Relaxed structures from a DFT study of the reaction Si-H + NH3 → Si-NH2 + H2 of one molecule with one Si-H bond in hydrogenated amorphous silicon carbonitride (SiCN:H) with 21% H (modelled as Si46N32C26H28)

They can include metastable forms, forms that only their symmetry keeps from distorting, and reference structures, such as a clean host or a free molecule. Many lattices were held, and may come from another functional. Learned potentials proposed many of the starting structures, and made any amorphous part.

A cell of the film with the gas or its products, at a minimum along the reaction's path (26 C, 31 H, 33 N and 46 Si atoms), relaxed in r2SCAN+rVV10:
136
Lattice="11.2786 -0.0256 -0.1867 -0.0251 11.1966 0.0234 -0.1869 0.023 10.8884" pbc="T T T"
N 6.553 1.007 0.182
Si 1.856 2.697 0.196
H 10.02 6.505 0.205
Si 4.669 0.836 0.305
Si 3.627 5.683 0.257
Si 7.042 5.399 0.474
H 2.384 7.968 0.536
C 0.809 1.149 0.593
Si 0.413 4.827 0.737
C 3.426 7.641 0.694
H 1.511 0.337 0.858
Si 9.058 2.922 0.914
N 7.622 3.852 0.985
H 5.164 4.128 1.043
C 2.341 4.377 0.982
Si 6.933 8.291 1.018
N 7.653 9.897 0.992
C 5.244 5.233 1.109
H 10.542 10.345 1.338
N 10.37 3.962 1.391
N 7.805 6.795 1.386
Si 10.716 0.61 1.586
H 4.519 0.942 1.763
H 7.065 3.57 1.789
H 0.511 5.946 1.782
Si 7.484 0.172 1.856
C 8.931 1.334 1.947
N 5.748 8.463 2.243
H 2.545 1.253 2.346
Si 4.035 8.177 2.4
Si 2.629 3.891 2.757
Si 10.482 4.483 3.026
Si 5.165 5.444 2.981
C 2.705 2.038 3.077
Si 8.107 6.378 3.095
C 11.215 0.98 3.3
H 9.426 8.959 3.272
N 9.818 6.055 3.408
N 3.365 9.543 3.372
N 6.923 5.102 3.463
N 4.143 6.849 3.465
H 3.639 1.844 3.599
Si 9.552 1.753 3.69
C 0.983 4.119 3.725
N 4.069 4.308 3.675
C 6.714 10.764 3.657
Si 6.533 8.82 3.76
N 9.309 3.469 3.888
Si 1.156 2.24 4.053
C 10.018 8.969 4.199
Si 4.724 10.397 4.288
H 7.043 2.706 4.443
Si 10.572 7.173 4.549
C 7.59 7.492 4.47
Si 10.736 10.712 4.508
Si 7.757 3.985 4.562
Si 2.515 9.591 5.008
H 5.502 2.919 5.113
Si 4.285 7.379 5.109
C 5.357 8.881 5.114
C 9.389 0.684 5.206
N 0.879 6.808 5.162
Si 7.672 0.002 5.346
H 5.884 1.185 5.348
Si 1.168 5.101 5.26
H 10.526 3.728 5.414
Si 4.178 4.599 5.4
C 3.603 11.128 5.526
Si 8.78 8.389 5.564
N 5.144 5.988 5.695
C 0.932 10.373 5.666
N 1.298 2.08 5.764
H 4.075 2.399 5.887
Si 6.798 6.362 5.949
C 4.92 3.097 6.023
Si 2.014 0.592 6.096
N 6.568 1.062 6.093
C 11.084 4.383 6.1
N 2.684 4.963 6.105
C 2.933 8.122 6.115
N 9.758 7.034 6.172
C 7.833 4.846 6.305
C 7.886 9.724 6.506
Si 6.209 8.995 6.694
Si 9.651 5.34 6.765
Si 1.408 7.401 6.781
H 3.534 8.544 6.933
Si 9.758 0.996 7.035
Si 0.677 2.997 7.081
Si 5.875 2.143 7.265
N 6.666 7.44 7.321
Si 3.961 10.967 7.325
Si 0.597 10.207 7.545
H 8.424 1.238 7.551
N 5.065 9.734 7.692
N 10.731 2.174 7.798
N 0.621 8.538 7.829
N 10.237 10.686 7.799
C 2.151 0.13 7.927
Si 2.612 4.935 7.881
N 1.386 6.131 7.972
H 11.019 8.158 8.021
C 4.612 1.249 8.172
C 2.107 3.224 8.2
Si 7.703 4.36 8.236
Si 8.644 10.007 8.19
N 9.434 4.574 8.403
N 6.966 2.767 8.474
H 5.346 9.796 8.657
Si 2.936 1.669 8.752
H 4.34 6.335 8.91
H 1.298 6.574 8.881
H 5.111 0.758 9.005
Si 7.173 7.457 8.972
N 8.683 8.43 8.979
Si 10.21 3.162 9.134
H 1.555 3.537 9.103
H 3.425 8.577 9.122
C 3.805 5.431 9.24
H 5.974 5.657 9.245
N 7.6 11.053 9.222
H 4.533 4.606 9.307
C 7.049 5.648 9.475
H 10.086 5.825 9.583
Si 7.518 1.565 9.683
H 9.015 8.568 9.94
N 9.015 2.369 10.156
C 6.098 8.381 10.174
N 0.294 3.653 10.274
Si 4.248 8.723 10.342
H 0.315 0.921 10.447
N 10.557 6.193 10.441
H -0.154 7.034 10.386
N 3.144 1.818 10.487
Si 6.496 10.349 10.457
N 4.664 10.422 10.663

A cell of the film with the gas or its products, at a minimum along the reaction's path (26 C, 31 H, 33 N and 46 Si atoms), relaxed in r2SCAN+rVV10:
136
Lattice="11.2786 -0.0256 -0.1867 -0.0251 11.1966 0.0234 -0.1869 0.023 10.8884" pbc="T T T"
N 6.528 0.974 0.181
Si 1.843 2.566 0.205
Si 3.6 5.651 0.25
H 0.081 6.015 0.184
Si 4.663 0.779 0.299
Si 7.02 5.37 0.457
H 2.381 7.928 0.536
C 0.783 1.029 0.604
Si 0.401 4.619 0.567
C 3.418 7.594 0.69
H 11.214 8.247 0.721
H 1.478 0.217 0.893
Si 9.042 2.896 0.896
N 7.623 3.837 0.984
H 5.142 4.064 1.032
C 2.25 4.339 0.997
Si 6.921 8.254 1.007
N 7.63 9.866 0.988
C 5.21 5.171 1.1
N 10.397 3.931 1.379
N 7.747 6.752 1.388
H 10.442 10.31 1.442
Si 10.667 0.57 1.608
Si 7.45 0.144 1.838
H 4.489 0.887 1.755
H 7.088 3.57 1.809
C 8.899 1.317 1.94
N 5.729 8.438 2.23
H 2.514 1.205 2.345
Si 4.027 8.138 2.39
Si 2.587 3.85 2.767
Si 10.452 4.431 3.033
Si 5.142 5.396 2.972
C 2.673 1.996 3.07
Si 8.084 6.336 3.072
C 11.182 0.957 3.305
H 9.393 8.92 3.268
N 9.823 6.025 3.354
N 4.125 6.806 3.45
N 3.34 9.5 3.359
N 6.9 5.052 3.456
H 3.606 1.803 3.595
C 6.683 10.729 3.646
Si 9.516 1.717 3.69
C 0.954 4.093 3.724
N 4.032 4.268 3.665
Si 6.516 8.78 3.747
N 9.277 3.435 3.876
Si 1.127 2.204 4.048
C 9.995 8.927 4.189
Si 4.703 10.353 4.275
H 7.029 2.662 4.453
Si 10.547 7.13 4.539
C 7.572 7.445 4.456
Si 10.706 10.67 4.5
Si 7.727 3.949 4.57
Si 2.493 9.547 4.997
H 5.475 2.88 5.107
N 0.857 6.771 5.141
Si 4.265 7.336 5.094
C 5.336 8.837 5.099
C 9.351 0.636 5.19
H 5.854 1.148 5.34
Si 1.139 5.068 5.266
H 10.496 3.684 5.415
Si 4.151 4.56 5.394
Si 7.609 11.152 5.36
C 3.582 11.083 5.515
Si 8.756 8.343 5.561
N 5.123 5.941 5.675
C 0.909 10.338 5.651
N 1.294 2.047 5.751
H 4.049 2.355 5.878
Si 6.774 6.321 5.947
C 4.891 3.057 6.016
Si 1.995 0.551 6.083
N 6.538 1.023 6.084
C 11.057 4.339 6.098
N 2.662 4.937 6.1
C 2.911 8.075 6.102
N 9.734 6.982 6.152
C 7.81 4.806 6.307
C 7.854 9.681 6.493
Si 6.181 8.946 6.684
Si 9.632 5.297 6.785
Si 1.384 7.357 6.769
H 3.512 8.497 6.92
Si 9.722 0.934 7.014
Si 0.656 2.951 7.068
Si 5.85 2.102 7.259
N 6.619 7.392 7.313
Si 3.938 10.922 7.314
H 8.396 1.196 7.54
Si 0.568 10.164 7.525
N 5.037 9.689 7.68
N 10.707 2.108 7.759
N 0.598 8.497 7.797
N 10.208 10.633 7.785
C 2.125 0.088 7.915
Si 2.581 4.899 7.874
N 1.341 6.075 7.943
H 11.033 8.108 8.055
C 4.59 1.203 8.166
C 2.095 3.181 8.179
Si 7.683 4.317 8.24
Si 8.621 9.935 8.186
N 9.411 4.507 8.403
N 6.937 2.721 8.472
H 5.319 9.741 8.646
Si 2.916 1.626 8.735
H 4.302 6.295 8.914
H 1.051 6.417 8.854
N 8.657 8.358 8.913
H 5.089 0.705 8.995
Si 7.175 7.408 8.96
Si 10.156 3.084 9.085
H 1.561 3.482 9.088
H 3.4 8.531 9.119
C 3.767 5.389 9.239
H 5.943 5.618 9.218
N 7.574 11.005 9.209
H 4.498 4.567 9.304
C 7.015 5.604 9.462
Si 7.486 1.513 9.674
H 9.328 8.3 9.701
N 8.989 2.311 10.148
N 0.278 3.468 10.216
C 6.086 8.338 10.161
H 0.532 8.175 10.345
Si 4.238 8.673 10.331
Si 6.487 10.287 10.44
H 0.298 0.809 10.453
N 3.126 1.765 10.483
N 11.029 8.587 10.642
N 4.649 10.374 10.649
H -0.057 9.613 10.845

A cell of the film with the gas or its products, at a minimum along the reaction's path (26 C, 31 H, 33 N and 46 Si atoms), relaxed in r2SCAN+rVV10:
136
Lattice="11.2786 -0.0256 -0.1867 -0.0251 11.1966 0.0234 -0.1869 0.023 10.8884" pbc="T T T"
N 6.53 0.986 0.157
Si 1.839 2.597 0.182
Si 3.59 5.68 0.219
Si 4.66 0.802 0.274
Si 7.016 5.378 0.439
Si 0.401 4.662 0.515
H 2.378 7.94 0.455
C 0.797 1.055 0.577
H 0.083 7.002 0.633
C 3.412 7.622 0.656
H 1.493 0.244 0.865
Si 9.053 2.908 0.871
N 7.625 3.843 0.96
H 5.13 4.085 1.005
C 2.238 4.381 0.976
Si 6.907 8.266 0.988
N 7.631 9.874 0.962
C 5.204 5.192 1.073
N 10.403 3.948 1.344
H 10.488 10.296 1.337
N 7.749 6.768 1.362
Si 10.685 0.562 1.564
H 4.491 0.905 1.73
Si 7.459 0.152 1.818
H 7.081 3.565 1.774
C 8.914 1.315 1.906
H 0.617 8.467 2.207
N 5.721 8.454 2.21
H 2.52 1.228 2.312
H 0.986 7.857 2.433
Si 4.015 8.16 2.363
Si 2.581 3.874 2.741
Si 5.137 5.416 2.945
C 2.676 2.018 3.038
Si 10.454 4.443 2.999
Si 8.086 6.35 3.051
C 11.19 0.949 3.271
N 9.821 6.036 3.336
H 9.395 8.932 3.252
N 3.343 9.523 3.341
N 6.9 5.069 3.43
N 4.119 6.827 3.425
H 3.607 1.826 3.565
N 4.03 4.288 3.64
C 6.69 10.739 3.626
Si 9.525 1.72 3.655
C 0.952 4.107 3.701
Si 6.513 8.793 3.727
N 9.278 3.44 3.839
Si 1.127 2.212 4.017
C 9.987 8.94 4.179
Si 4.703 10.369 4.257
H 7.026 2.674 4.422
C 7.571 7.459 4.435
Si 7.729 3.958 4.538
Si 10.544 7.142 4.524
Si 10.709 10.678 4.482
Si 2.493 9.562 4.981
H 5.464 2.883 5.074
N 0.855 6.789 5.126
Si 4.262 7.352 5.072
C 5.337 8.852 5.081
C 9.357 0.65 5.165
Si 1.139 5.086 5.244
H 5.857 1.156 5.317
Si 7.617 11.165 5.338
H 10.495 3.699 5.384
Si 4.151 4.576 5.369
Si 8.755 8.357 5.54
C 3.582 11.1 5.495
C 0.909 10.347 5.638
N 1.287 2.057 5.721
N 5.125 5.959 5.653
H 4.041 2.376 5.863
Si 6.777 6.332 5.919
C 4.891 3.07 5.988
Si 1.993 0.566 6.063
N 6.543 1.035 6.061
C 11.054 4.353 6.069
N 2.663 4.951 6.074
N 9.73 6.996 6.137
C 2.91 8.088 6.082
C 7.813 4.816 6.28
C 7.859 9.693 6.48
Si 6.183 8.964 6.664
Si 9.633 5.311 6.76
Si 1.383 7.373 6.763
H 3.512 8.512 6.898
Si 9.725 0.952 6.987
Si 0.657 2.967 7.038
Si 5.853 2.118 7.232
N 6.64 7.409 7.29
Si 3.936 10.94 7.295
H 8.396 1.205 7.512
Si 0.572 10.181 7.516
N 10.704 2.129 7.729
N 5.041 9.709 7.66
Si 2.574 4.923 7.85
N 0.612 8.522 7.791
N 10.209 10.654 7.766
C 2.127 0.114 7.896
N 1.334 6.092 7.925
C 4.593 1.223 8.142
C 2.094 3.201 8.15
Si 7.684 4.331 8.214
Si 8.625 9.965 8.164
H -0.151 8.142 8.349
N 6.941 2.736 8.446
N 9.412 4.531 8.386
H 5.326 9.776 8.623
Si 2.919 1.652 8.711
H 4.301 6.313 8.885
H 1.036 6.404 8.851
Si 7.156 7.422 8.942
N 8.664 8.388 8.943
H 5.092 0.729 8.974
Si 10.159 3.098 9.06
H 1.552 3.498 9.057
H 3.407 8.547 9.086
C 3.766 5.408 9.213
H 5.941 5.628 9.202
N 7.577 11.021 9.192
H 4.496 4.585 9.279
C 7.014 5.617 9.441
Si 7.488 1.531 9.652
H 9.05 8.476 9.889
N 8.991 2.326 10.121
H 10.296 6.308 10.112
C 6.081 8.355 10.14
N 0.275 3.486 10.188
Si 4.233 8.693 10.302
H 0.316 0.824 10.428
Si 6.479 10.31 10.421
N 3.133 1.801 10.459
N 4.646 10.394 10.623
N -0.111 6.278 10.831

A cell of the film after the reaction, with the volatile product taken out (26 C, 29 H, 33 N and 46 Si atoms), relaxed in r2SCAN+rVV10:
134
Lattice="11.2786 -0.0256 -0.1867 -0.0251 11.1966 0.0234 -0.1869 0.023 10.8884" pbc="T T T"
N 6.53 0.986 0.155
Si 1.839 2.599 0.179
Si 3.586 5.68 0.221
Si 4.66 0.804 0.274
Si 7.015 5.377 0.438
Si 0.402 4.663 0.52
H 2.365 7.941 0.469
C 0.797 1.058 0.574
H 0.081 7.002 0.673
C 3.402 7.623 0.663
H 1.494 0.247 0.861
Si 9.053 2.907 0.869
N 7.625 3.843 0.959
H 5.127 4.087 1.004
C 2.239 4.38 0.977
Si 6.903 8.266 0.987
N 7.628 9.872 0.96
C 5.203 5.194 1.073
N 10.404 3.946 1.344
H 10.501 10.292 1.338
N 7.747 6.768 1.36
Si 10.688 0.559 1.562
H 4.492 0.908 1.73
Si 7.459 0.151 1.815
H 7.081 3.564 1.773
C 8.916 1.313 1.903
N 5.717 8.455 2.209
H 2.52 1.227 2.312
Si 4.011 8.157 2.367
Si 2.583 3.872 2.741
Si 5.138 5.415 2.945
C 2.677 2.017 3.038
Si 10.455 4.441 2.999
Si 8.087 6.35 3.048
H 9.399 8.931 3.242
C 11.192 0.949 3.269
N 9.824 6.036 3.33
N 3.336 9.516 3.344
N 6.901 5.068 3.43
N 4.121 6.824 3.427
H 3.608 1.824 3.565
N 4.032 4.287 3.64
C 6.689 10.739 3.624
Si 9.526 1.719 3.653
C 0.953 4.105 3.701
Si 6.512 8.793 3.725
N 9.278 3.439 3.839
Si 1.129 2.211 4.017
C 9.997 8.937 4.165
Si 4.7 10.367 4.256
H 7.026 2.674 4.423
C 7.572 7.46 4.431
Si 7.73 3.958 4.537
Si 10.55 7.142 4.516
Si 10.713 10.677 4.477
Si 2.491 9.559 4.984
H 5.465 2.881 5.073
N 0.859 6.789 5.123
Si 4.263 7.35 5.074
C 5.337 8.852 5.08
C 9.358 0.648 5.162
Si 1.141 5.085 5.243
H 5.856 1.154 5.316
Si 7.617 11.165 5.335
H 10.497 3.7 5.382
Si 4.153 4.575 5.37
Si 8.761 8.356 5.533
C 3.58 11.098 5.495
C 0.908 10.346 5.64
N 1.287 2.056 5.721
N 5.126 5.958 5.654
H 4.041 2.375 5.863
Si 6.779 6.333 5.918
C 4.892 3.068 5.987
Si 1.992 0.565 6.064
N 6.543 1.033 6.059
C 11.056 4.354 6.068
N 2.664 4.951 6.074
N 9.734 6.997 6.13
C 2.911 8.087 6.085
C 7.815 4.818 6.279
C 7.863 9.691 6.474
Si 6.185 8.964 6.662
Si 9.635 5.313 6.758
Si 1.382 7.373 6.763
H 3.513 8.51 6.901
Si 9.726 0.951 6.986
Si 0.657 2.968 7.037
Si 5.853 2.117 7.231
N 6.639 7.409 7.289
Si 3.937 10.939 7.295
H 8.396 1.204 7.509
Si 0.572 10.181 7.517
N 10.703 2.13 7.729
N 5.043 9.708 7.658
N 0.612 8.521 7.792
N 10.209 10.654 7.767
C 2.128 0.113 7.896
Si 2.574 4.923 7.85
N 1.333 6.091 7.925
C 4.593 1.222 8.141
C 2.094 3.2 8.149
Si 7.684 4.332 8.212
Si 8.625 9.965 8.162
H -0.152 8.142 8.349
N 6.943 2.736 8.443
N 9.413 4.535 8.385
H 5.325 9.772 8.623
Si 2.92 1.652 8.711
H 4.299 6.315 8.887
H 1.039 6.406 8.851
Si 7.152 7.422 8.942
N 8.66 8.388 8.943
H 5.092 0.728 8.973
Si 10.159 3.101 9.059
H 1.552 3.497 9.057
H 3.4 8.549 9.089
C 3.763 5.409 9.215
H 5.939 5.625 9.2
N 7.575 11.02 9.189
H 4.493 4.586 9.282
C 7.012 5.617 9.44
Si 7.489 1.531 9.65
H 9.044 8.479 9.89
N 8.991 2.327 10.119
H 10.299 6.327 10.141
C 6.075 8.354 10.14
N 0.275 3.494 10.186
Si 4.225 8.695 10.306
H 0.316 0.827 10.426
Si 6.476 10.31 10.419
N 3.133 1.803 10.458
N 4.643 10.396 10.624
N -0.107 6.288 10.858

A cell of the film with the gas or its products, at a minimum along the reaction's path (26 C, 31 H, 33 N and 46 Si atoms), relaxed in r2SCAN+rVV10:
136
Lattice="11.2786 -0.0256 -0.1867 -0.0251 11.1966 0.0234 -0.1869 0.023 10.8884" pbc="T T T"
N 6.632 1.121 0.179
Si 1.952 2.706 0.178
Si 3.735 5.701 0.242
H 0.214 6.161 0.202
Si 4.788 0.909 0.27
Si 7.128 5.46 0.443
Si 0.512 4.743 0.549
H 1.968 9.815 0.499
C 0.884 1.208 0.614
C 3.501 7.589 0.706
H 2.417 7.761 0.666
Si 9.163 2.994 0.871
N 7.702 9.961 0.945
H 1.582 0.44 0.979
N 7.753 3.939 0.972
H 5.285 4.109 1.041
C 2.363 4.435 0.984
Si 6.975 8.346 0.968
C 5.331 5.217 1.093
H 10.614 10.404 1.301
N 10.509 4.042 1.353
N 7.832 6.853 1.367
Si 10.766 0.668 1.567
H 4.588 1.005 1.724
Si 7.535 0.25 1.781
H 7.188 3.632 1.76
C 9.006 1.404 1.907
N 5.811 8.532 2.212
H 2.643 1.302 2.329
Si 4.125 8.191 2.379
Si 2.696 3.941 2.755
Si 10.557 4.531 3.01
Si 5.256 5.47 2.96
Si 8.183 6.434 3.05
C 2.779 2.089 3.06
H 9.499 9.01 3.237
N 9.922 6.121 3.34
N 3.43 9.573 3.332
N 7.009 5.145 3.446
C 0.004 1.061 3.458
N 4.241 6.878 3.451
H 3.703 1.9 3.601
C 6.78 10.826 3.613
Si 9.617 1.806 3.657
C 1.059 4.189 3.705
N 4.141 4.351 3.657
Si 6.614 8.876 3.717
N 9.387 3.525 3.849
Si 1.222 2.292 4.019
C 10.095 9.022 4.162
Si 4.801 10.441 4.24
H 7.143 2.755 4.443
C 7.671 7.543 4.434
Si 10.65 7.229 4.518
Si 10.804 10.763 4.471
Si 7.839 4.044 4.551
Si 2.594 9.63 4.974
H 5.586 2.983 5.091
N 0.959 6.873 5.131
Si 4.374 7.425 5.088
C 5.438 8.933 5.072
C 9.452 0.733 5.164
Si 1.244 5.167 5.248
Si 7.735 0.051 5.305
H 5.95 1.239 5.322
H 10.595 3.793 5.389
Si 4.256 4.655 5.384
Si 8.856 8.441 5.533
C 3.684 11.171 5.488
C 1.008 10.428 5.622
N 1.381 2.134 5.723
N 5.229 6.034 5.679
H 4.163 2.447 5.858
Si 6.881 6.417 5.931
Si 2.099 0.645 6.05
C 5.001 3.152 6.001
N 6.637 1.111 6.063
C 11.159 4.442 6.077
N 2.765 5.036 6.084
N 9.84 7.089 6.137
C 3.015 8.17 6.087
C 7.92 4.905 6.287
C 7.961 9.778 6.468
Si 6.287 9.047 6.654
Si 9.735 5.401 6.769
Si 1.491 7.456 6.763
H 3.622 8.603 6.895
Si 9.819 1.04 6.988
Si 0.753 3.047 7.038
Si 5.962 2.198 7.24
N 6.732 7.498 7.292
Si 4.053 11.018 7.29
H 8.492 1.291 7.515
Si 0.655 10.267 7.482
N 10.804 2.212 7.737
N 5.143 9.781 7.652
N 0.71 8.604 7.812
N 10.304 10.734 7.757
C 2.228 0.192 7.881
Si 2.686 4.999 7.86
N 1.449 6.178 7.937
H 11.118 8.217 8.022
C 4.695 1.304 8.14
C 2.192 3.279 8.143
Si 7.785 4.421 8.223
Si 8.707 10.051 8.164
N 9.512 4.617 8.385
N 7.046 2.821 8.454
H 5.316 9.599 8.629
Si 3.026 1.743 8.698
H 4.41 6.372 8.927
H 1.172 6.524 8.851
N 8.738 8.475 8.933
H 5.184 0.787 8.964
Si 7.218 7.515 8.96
H 3.616 8.443 9.002
Si 10.261 3.196 9.063
H 1.65 3.571 9.052
C 3.879 5.456 9.227
H 6.034 5.694 9.213
N 7.662 11.11 9.19
H 4.607 4.63 9.269
C 7.108 5.701 9.446
Si 7.584 1.615 9.668
H 9.172 8.517 9.861
H 1.554 9.124 9.903
H 2.112 10.657 9.978
N 9.101 2.409 10.124
C 6.116 8.436 10.144
N 0.386 3.608 10.18
Si 4.101 8.853 10.336
N 2.16 9.75 10.445
Si 6.557 10.336 10.383
H 0.44 0.92 10.47
N 3.219 1.87 10.45
N 4.759 10.504 10.604

A cell of the film with the gas or its products, at a minimum along the reaction's path (26 C, 31 H, 33 N and 46 Si atoms), relaxed in r2SCAN+rVV10:
136
Lattice="11.2786 -0.0256 -0.1867 -0.0251 11.1966 0.0234 -0.1869 0.023 10.8884" pbc="T T T"
N 6.602 1.141 0.209
Si 1.906 2.719 0.242
H 0.178 6.192 0.268
Si 4.739 0.968 0.351
Si 3.644 5.734 0.36
Si 7.068 5.504 0.498
C 0.852 1.185 0.617
Si 0.469 4.774 0.62
H 2.429 7.986 0.678
C 3.472 7.66 0.804
H 1.542 0.367 0.898
Si 9.113 3.041 0.928
N 7.693 3.98 1.022
Si 6.96 8.398 1.033
N 7.69 10.004 1.006
H 5.223 4.171 1.12
C 2.301 4.458 1.077
C 5.274 5.279 1.172
N 10.46 4.078 1.416
N 7.795 6.896 1.412
H 10.545 10.428 1.384
Si 10.739 0.692 1.603
H 4.582 1.149 1.801
H 7.143 3.688 1.827
Si 7.519 0.285 1.859
C 8.97 1.45 1.954
N 5.788 8.581 2.269
H 2.585 1.355 2.377
Si 4.094 8.253 2.453
Si 2.649 3.981 2.836
Si 5.214 5.526 3.033
C 2.732 2.13 3.122
Si 10.515 4.575 3.07
Si 8.145 6.48 3.1
H 9.46 9.057 3.294
N 9.878 6.166 3.384
N 3.416 9.65 3.368
C -0.041 1.113 3.494
N 6.969 5.196 3.505
N 4.219 6.939 3.521
H 3.651 1.926 3.664
Si 9.579 1.856 3.7
N 4.093 4.411 3.731
C 6.752 10.876 3.669
C 1.011 4.23 3.773
Si 6.584 8.927 3.778
N 9.342 3.573 3.905
Si 1.171 2.337 4.072
C 10.056 9.07 4.218
Si 4.775 10.502 4.288
H 7.093 2.803 4.485
C 7.638 7.593 4.482
Si 10.759 10.819 4.51
Si 7.797 4.087 4.606
Si 10.607 7.27 4.562
Si 2.541 9.715 4.976
Si 4.335 7.496 5.147
C 5.408 8.996 5.133
C 9.413 0.792 5.21
H 5.55 3.051 5.157
N 0.914 6.898 5.159
Si 1.204 5.203 5.314
Si 7.7 0.111 5.36
H 5.915 1.308 5.368
C 3.673 0.05 5.491
H 10.554 3.842 5.45
Si 4.217 4.72 5.457
Si 8.821 8.489 5.591
C 0.97 10.508 5.647
N 5.196 6.102 5.744
N 1.332 2.193 5.774
H 4.124 2.515 5.917
Si 6.858 6.47 5.97
Si 2.06 0.708 6.092
N 6.593 1.166 6.116
C 4.965 3.216 6.067
C 11.116 4.489 6.141
C 2.939 8.26 6.07
N 2.729 5.095 6.162
N 9.792 7.123 6.178
C 7.877 4.946 6.34
C 7.932 9.841 6.521
Si 6.264 9.109 6.711
Si 9.69 5.446 6.818
Si 1.441 7.508 6.769
H 3.51 8.741 6.871
Si 9.771 1.095 7.035
Si 0.702 3.09 7.094
Si 5.92 2.253 7.3
N 6.77 7.561 7.324
Si 4.033 11.094 7.301
Si 0.599 10.32 7.507
H 8.44 1.338 7.556
H 4.596 7.147 7.734
N 0.587 8.649 7.741
N 5.108 9.848 7.698
N 10.746 2.267 7.791
N 10.261 10.797 7.807
C 2.186 0.243 7.911
Si 2.64 5.031 7.947
N 1.444 6.256 7.983
H 11.037 8.259 8.023
H 4.132 7.579 8.118
C 4.652 1.356 8.198
C 2.134 3.308 8.197
Si 8.676 10.107 8.218
Si 7.745 4.471 8.276
N 9.471 4.674 8.445
N 7.009 2.872 8.507
H 5.288 9.755 8.686
Si 2.972 1.77 8.76
H 2.733 9.724 8.815
H 1.028 6.542 8.864
H 5.136 0.83 9.02
Si 7.205 7.562 9.001
N 8.709 8.533 9.001
Si 10.22 3.249 9.122
H 1.599 3.595 9.112
H 5.985 5.723 9.247
H 4.464 6.157 9.159
N 7.632 11.162 9.243
N 2.981 8.899 9.345
C 3.788 5.345 9.402
H 2.207 8.256 9.39
H 4.393 4.43 9.528
C 7.056 5.751 9.496
Si 7.554 1.67 9.713
H 9.149 8.584 9.925
N 9.058 2.467 10.179
N 0.344 3.644 10.248
C 6.091 8.497 10.19
H 0.369 0.961 10.467
N 3.191 1.923 10.508
Si 4.219 8.865 10.488
Si 6.53 10.442 10.471
N 4.722 10.544 10.763

A cell of the film after the reaction, with the volatile product taken out (26 C, 29 H, 33 N and 46 Si atoms), relaxed in r2SCAN+rVV10:
134
Lattice="11.2786 -0.0256 -0.1867 -0.0251 11.1966 0.0234 -0.1869 0.023 10.8884" pbc="T T T"
N 6.597 1.132 0.218
Si 1.908 2.726 0.241
H 0.164 6.195 0.249
Si 4.732 0.954 0.348
Si 3.662 5.782 0.313
Si 7.075 5.507 0.503
C 0.855 1.193 0.627
Si 0.467 4.781 0.609
H 2.434 8.024 0.672
C 3.476 7.696 0.804
H 1.547 0.378 0.91
Si 9.113 3.039 0.93
N 7.691 3.977 1.026
C 2.312 4.483 1.046
N 7.69 10.006 1.021
H 5.209 4.187 1.086
Si 6.963 8.4 1.05
C 5.272 5.294 1.151
N 10.458 4.085 1.411
N 7.797 6.897 1.427
H 10.553 10.428 1.389
Si 10.743 0.693 1.613
H 4.568 1.1 1.801
H 7.142 3.688 1.833
Si 7.519 0.285 1.873
C 8.973 1.448 1.962
N 5.788 8.586 2.283
H 2.576 1.352 2.374
Si 4.092 8.26 2.465
Si 2.648 3.991 2.813
Si 5.207 5.526 3.022
C 2.732 2.137 3.106
Si 10.509 4.574 3.067
Si 8.138 6.478 3.114
H 9.452 9.061 3.302
N 9.872 6.163 3.393
N 3.408 9.638 3.4
C -0.036 1.109 3.508
N 6.96 5.192 3.503
N 4.217 6.936 3.523
H 3.658 1.939 3.638
Si 9.58 1.852 3.71
N 4.09 4.407 3.718
C 6.751 10.872 3.686
C 1.01 4.231 3.76
Si 6.579 8.924 3.795
N 9.335 3.57 3.902
Si 1.179 2.339 4.073
C 10.049 9.068 4.226
Si 4.77 10.497 4.306
H 7.09 2.8 4.493
C 7.628 7.585 4.501
Si 10.766 10.811 4.524
Si 7.79 4.087 4.608
Si 10.601 7.271 4.567
Si 2.558 9.692 5.028
H 5.535 3.033 5.146
C 5.4 8.988 5.147
C 9.416 0.783 5.221
N 0.911 6.909 5.161
Si 4.333 7.479 5.157
Si 1.195 5.208 5.301
Si 7.7 0.102 5.375
H 5.923 1.302 5.376
H 10.55 3.822 5.443
Si 4.207 4.708 5.447
C 3.673 0.045 5.51
Si 8.817 8.485 5.598
C 0.973 10.49 5.67
N 1.343 2.191 5.777
N 5.182 6.085 5.754
H 4.115 2.5 5.92
Si 6.836 6.463 5.995
Si 2.057 0.701 6.104
N 6.599 1.166 6.126
C 4.954 3.204 6.059
C 11.109 4.479 6.126
N 2.715 5.089 6.144
C 2.961 8.222 6.127
N 9.79 7.121 6.186
C 7.871 4.947 6.346
C 7.922 9.825 6.536
Si 6.246 9.099 6.728
Si 9.689 5.44 6.818
Si 1.427 7.5 6.786
Si 9.777 1.094 7.045
H 3.558 8.63 6.953
Si 0.713 3.096 7.096
Si 5.919 2.257 7.3
Si 4.03 11.099 7.319
N 6.694 7.547 7.358
Si 0.602 10.317 7.533
H 8.449 1.35 7.568
N 5.104 9.853 7.716
N 10.763 2.263 7.795
N 0.591 8.646 7.771
N 10.259 10.794 7.821
C 2.188 0.242 7.93
Si 2.623 5.055 7.923
N 1.368 6.218 7.962
H 11.034 8.257 8.042
C 4.654 1.363 8.205
C 2.149 3.327 8.207
Si 8.674 10.101 8.227
Si 7.744 4.47 8.282
N 9.472 4.666 8.443
N 7.005 2.873 8.513
H 2.825 9.529 8.688
H 5.321 9.817 8.699
Si 2.977 1.779 8.768
H 0.983 6.513 8.855
H 5.143 0.845 9.029
H 4.34 6.441 8.977
Si 7.197 7.558 9.015
N 8.706 8.522 8.997
Si 10.22 3.243 9.122
H 1.605 3.615 9.117
N 3.087 8.715 9.228
C 3.807 5.533 9.296
H 5.988 5.75 9.265
N 7.631 11.158 9.252
H 4.529 4.701 9.351
H 2.248 8.196 9.44
C 7.061 5.75 9.507
Si 7.551 1.667 9.717
H 9.159 8.555 9.915
N 9.057 2.463 10.181
N 0.342 3.64 10.247
C 6.107 8.493 10.211
H 0.371 0.964 10.478
N 3.194 1.927 10.514
Si 4.245 8.844 10.458
Si 6.533 10.44 10.483
N 4.713 10.536 10.733
